Relaxed structures from a DFT study of the gas-phase reaction Si(CH3)2(N(CH3)2)2 + Si(OH)(NH2)3 → Si(CH3)2(N(CH3)2)(OSi(NH2)3) + HN(CH3)2; second reactant: a molecular model of a silanol on nitride, surface modeled: silicon nitride

They can include metastable forms and fragments. Learned potentials proposed many of the starting structures.

A free molecule (4 C, 18 H, 4 N, 1 O and 2 Si atoms, singlet), relaxed in ωB97X-D3(BJ):
29
pbc="F F F"
C 0.172 -1.557 -1.848
H 1.078 -2.177 -1.981
H -0.441 -2.027 -1.064
H -0.399 -1.595 -2.798
N 0.528 -0.202 -1.462
C 1.344 0.47 -2.456
H 1.631 1.472 -2.107
H 0.829 0.581 -3.432
H 2.275 -0.097 -2.64
Si -0.611 0.68 -0.491
C 0.12 2.332 -0.037
H 0.181 3.02 -0.895
H 1.126 2.211 0.394
H -0.52 2.807 0.724
C -2.252 0.892 -1.349
H -2.969 1.429 -0.708
H -2.693 -0.087 -1.598
H -2.137 1.462 -2.286
O -0.904 -0.221 0.849
Si 0.032 -0.73 2.1
N 1.641 -0.581 1.523
H 1.807 -0.67 0.531
H 2.432 -0.855 2.084
N -0.653 -2.247 2.511
H -1.078 -2.821 1.801
H -0.282 -2.796 3.269
N 0.009 0.161 3.556
H -0.787 0.122 4.173
H 0.521 1.024 3.637

The products' complex (6 C, 25 H, 5 N, 1 O and 2 Si atoms, singlet), relaxed in ωB97X-D3(BJ):
39
pbc="F F F"
C -2.639 0.241 -0.401
H -3.39 1.056 -0.427
H -2.863 -0.4 0.464
H -2.782 -0.368 -1.312
N -1.274 0.735 -0.33
C -0.917 1.546 -1.485
H 0.131 1.866 -1.409
H -1.558 2.445 -1.589
H -1.018 0.956 -2.414
Si -0.617 1.184 1.217
C -1.322 2.803 1.82
H -2.418 2.746 1.915
H -0.909 3.075 2.805
H -1.083 3.618 1.118
C -0.976 -0.184 2.431
H -0.367 -0.031 3.337
H -0.711 -1.166 2.01
H -2.033 -0.205 2.74
N 0.035 -1.989 -1.26
C 0.569 -1.82 -2.602
H 1.282 -0.982 -2.604
H 1.107 -2.733 -2.91
H -0.214 -1.621 -3.366
C -0.995 -3.011 -1.177
H -1.834 -2.855 -1.889
H -0.561 -4.003 -1.391
H -1.411 -3.04 -0.158
N 2.72 0.76 -0.876
H 2.753 1.714 -1.203
H 3.465 0.216 -1.286
Si 2.306 0.455 0.77
N 3.375 0.915 2.035
H 3.319 1.849 2.411
H 4.317 0.557 2.067
N 2.135 -1.23 0.875
H 1.573 -1.731 0.19
H 2.148 -1.676 1.778
O 0.992 1.411 1.033
H -0.334 -1.101 -0.927

The reactants' complex (6 C, 25 H, 5 N, 1 O and 2 Si atoms, singlet), relaxed in ωB97X-D3(BJ):
39
pbc="F F F"
C -3.518 0.897 0.162
H -3.974 1.901 0.246
H -3.937 0.274 0.964
H -3.847 0.468 -0.807
N -2.078 0.977 0.268
C -1.471 1.814 -0.752
H -0.384 1.879 -0.605
H -1.881 2.84 -0.713
H -1.646 1.419 -1.773
Si -1.099 -0.126 1.147
C 0.32 0.768 1.964
H -0.084 1.511 2.67
H 0.966 0.083 2.536
H 0.939 1.303 1.227
C -2.141 -0.998 2.432
H -1.494 -1.647 3.046
H -2.915 -1.639 1.981
H -2.636 -0.285 3.11
N -0.414 -1.298 0.028
C 0.537 -2.271 0.554
H 1.258 -1.778 1.221
H 0.041 -3.087 1.116
H 1.112 -2.726 -0.271
C -1.353 -1.917 -0.903
H -0.81 -2.352 -1.759
H -1.948 -2.725 -0.432
H -2.048 -1.16 -1.294
N 3.819 0.232 -2.648
H 4.706 0.704 -2.713
H 3.45 -0.012 -3.554
Si 2.728 0.544 -1.361
N 2.291 2.171 -0.966
H 1.702 2.671 -1.616
H 3 2.783 -0.59
N 3.512 0.015 0.067
H 3.167 0.259 0.981
H 4.06 -0.83 0.07
O 1.362 -0.205 -1.86
H 0.704 -0.455 -1.172
